Relaxed surfaces of V5S8 (C2/m)

Miller indices refer to the conventional cell with roughly a = 11.4 Å, b = 6.7 Å, c = 8.0 Å, beta = 133.8°. A slab's termination, or an adsorbate's site, needn't be the most stable one. Unless it was free, the lattice is the bulk crystal's, which may come from another functional.

A (11-1) slab (16 S and 10 V atoms), relaxed in r2SCAN:
26
Lattice="6.5982 0 0 1.6719 6.5466 0 0 0 23.0038" pbc="T T F"
S 6.862 5.266 7.2
S 6.074 1.786 7.25
S 3.049 2.712 7.721
S 3.86 5.879 7.782
V 4.133 0.681 7.901
V 5.119 3.829 7.948
V 1.758 6.485 8.782
S 4.54 0.528 10.066
V 3.311 2.7 10.108
S 5.447 3.71 10.121
V 4.181 5.694 10.227
S 2.027 4.658 10.349
S 1.357 1.261 10.414
S 3.457 2.535 12.589
S 4.459 5.685 12.655
V 2.305 4.648 12.777
S 5.965 0.086 12.884
V 1.503 1.097 12.896
S 6.872 3.268 12.938
V 4.728 3.858 14.222
V 7.279 3.116 15.103
V 7.965 6.514 15.057
S 2.626 4.464 15.222
S 1.765 1.084 15.282
S 5.338 2.011 15.753
S 6.222 5.077 15.804

A (11-1) slab with CO added as an adsorbate (1 C, 1 O, 16 S and 10 V atoms), relaxed in r2SCAN with the first 13 atoms held:
28
Lattice="6.5982 0 0 1.6719 6.5466 0 0 0 23.0038" pbc="T T F"
S 6.862 5.266 5.95
S 6.074 1.786 6
S 3.049 2.712 6.471
S 3.86 5.879 6.532
V 4.133 0.681 6.651
V 5.119 3.829 6.698
V 1.758 6.485 7.532
S 4.54 0.528 8.816
V 3.311 2.7 8.858
S 5.447 3.71 8.871
V 4.181 5.694 8.977
S 2.027 4.658 9.099
S 1.357 1.261 9.164
S 3.455 2.542 11.32
S 4.476 5.687 11.392
V 2.336 4.685 11.507
S 5.957 0.074 11.636
V 1.472 1.138 11.669
S 6.927 3.253 11.79
V 4.825 3.812 12.939
V 7.982 6.51 13.801
S 2.631 4.416 13.915
S 1.851 0.919 14.012
V 7.308 2.892 14.1
S 5.188 1.895 14.452
S 6.233 5.057 14.511
C 0.946 2.981 16.156
O 1.059 3.052 17.279

A (11-1) slab with CO added as an adsorbate (1 C, 1 O, 16 S and 10 V atoms), relaxed in r2SCAN with the first 13 atoms held:
28
Lattice="6.5982 0 0 1.6719 6.5466 0 0 0 23.0038" pbc="T T F"
S 6.862 5.266 5.95
S 6.074 1.786 6
S 3.049 2.712 6.471
S 3.86 5.879 6.532
V 4.133 0.681 6.651
V 5.119 3.829 6.698
V 1.758 6.485 7.532
S 4.54 0.528 8.816
V 3.311 2.7 8.858
S 5.447 3.71 8.871
V 4.181 5.694 8.977
S 2.027 4.658 9.099
S 1.357 1.261 9.164
S 3.458 2.535 11.339
S 4.459 5.684 11.405
V 2.304 4.648 11.529
S 5.967 0.086 11.635
V 1.505 1.097 11.646
S 6.873 3.267 11.69
V 4.73 3.858 12.97
V 7.969 6.511 13.808
V 7.286 3.118 13.855
S 1.767 1.083 14.033
S 2.63 4.464 13.966
S 5.34 2.01 14.498
S 6.224 5.076 14.558
C 3.966 3.851 17.4
O 4.866 3.652 18.046

A (11-1) slab (16 S and 10 V atoms), relaxed in r2SCAN with the first 13 atoms held:
26
Lattice="6.5982 0 0 1.6719 6.5466 0 0 0 23.0038" pbc="T T F"
S 6.862 5.266 5.95
S 6.074 1.786 6
S 3.049 2.712 6.471
S 3.86 5.879 6.532
V 4.133 0.681 6.651
V 5.119 3.829 6.698
V 1.758 6.485 7.532
S 4.54 0.528 8.816
V 3.311 2.7 8.858
S 5.447 3.71 8.871
V 4.181 5.694 8.977
S 2.027 4.658 9.099
S 1.357 1.261 9.164
S 3.452 2.536 11.325
S 4.486 5.675 11.4
V 2.33 4.679 11.505
S 5.968 0.079 11.646
V 1.499 1.091 11.648
S 6.913 3.258 11.747
V 4.777 3.813 12.948
V 7.993 6.544 13.824
V 7.28 3.006 13.935
S 1.823 1.018 14.03
S 2.64 4.432 13.951
S 5.251 1.938 14.484
S 6.257 5.036 14.542

A (11-1) slab (16 S and 10 V atoms), relaxed in HSE06+D4 with the first 13 atoms held:
26
Lattice="6.5982 0 0 1.6719 6.5466 0 0 0 23.0038" pbc="T T F"
S 6.862 5.266 5.95
S 6.074 1.786 6
S 3.049 2.712 6.471
S 3.86 5.879 6.532
V 4.133 0.681 6.651
V 5.119 3.829 6.698
V 1.758 6.485 7.532
S 4.54 0.528 8.816
V 3.311 2.7 8.858
S 5.447 3.71 8.871
V 4.181 5.694 8.977
S 2.027 4.658 9.099
S 1.357 1.261 9.164
S 3.452 2.529 11.311
S 4.442 5.716 11.391
V 2.281 4.629 11.516
S 5.96 0.112 11.605
V 1.518 1.12 11.612
S 6.847 3.279 11.66
V 4.678 3.886 12.907
V 7.957 6.521 13.735
V 7.27 3.15 13.798
S 2.608 4.482 13.936
S 1.718 1.096 14.022
S 5.33 2.031 14.395
S 6.217 5.08 14.497

A (11-1) slab with O added as an adsorbate (1 O, 16 S and 10 V atoms, net moment 0.7 μB), relaxed in RPBE with the first 13 atoms held:
27
Lattice="6.6842 0 0 1.6856 6.5851 0 0 0 23.028" pbc="T T F"
S 3.49 2.526 6.026
S 4.477 5.598 6.05
S 7.985 6.536 6.535
S 7.188 3.142 6.566
V 1.708 0.977 6.712
V 2.487 4.559 6.697
V 5.04 3.72 7.569
S 2.124 0.954 8.883
S 2.896 4.318 8.853
V 1.684 6.511 8.916
V 0.808 2.931 9.018
S 5.363 1.886 9.125
S 6.371 5.056 9.179
S 1.921 6.276 11.343
S 1.242 2.878 11.396
V 5.806 1.824 11.471
V 6.543 4.784 11.621
S 3.715 0.42 11.687
S 4.566 3.758 11.807
V 1.572 1.038 12.933
V 4.141 0.237 13.855
S 6.107 1.621 13.936
S 7.071 4.871 13.984
S 3.082 2.213 14.499
S 3.819 5.867 14.536
V 5.038 3.833 14.566
O 5.219 3.678 16.134

A (11-1) slab with CO added as an adsorbate (1 C, 1 O, 16 S and 10 V atoms, net moment 2.8 μB), relaxed in RPBE with the first 13 atoms held:
28
Lattice="6.6842 0 0 1.6856 6.5851 0 0 0 23.028" pbc="T T F"
S 3.49 2.526 6.026
S 4.477 5.598 6.05
S 7.985 6.536 6.535
S 7.188 3.142 6.566
V 1.708 0.977 6.712
V 2.487 4.559 6.697
V 5.04 3.72 7.569
S 2.124 0.954 8.883
S 2.896 4.318 8.853
V 1.684 6.511 8.916
V 0.808 2.931 9.018
S 5.363 1.886 9.125
S 6.371 5.056 9.179
S 1.886 6.289 11.326
S 1.214 2.903 11.408
V 5.776 1.863 11.526
S 3.7 0.428 11.648
S 4.445 3.791 11.677
V 6.51 4.821 11.695
V 1.576 1.026 12.893
V 4.133 0.197 13.804
S 6.136 1.584 13.938
V 5.051 3.769 13.889
S 7.099 4.875 13.999
S 3.103 2.184 14.45
S 3.861 5.772 14.43
C 5.237 3.641 15.949
O 5.365 3.552 17.086
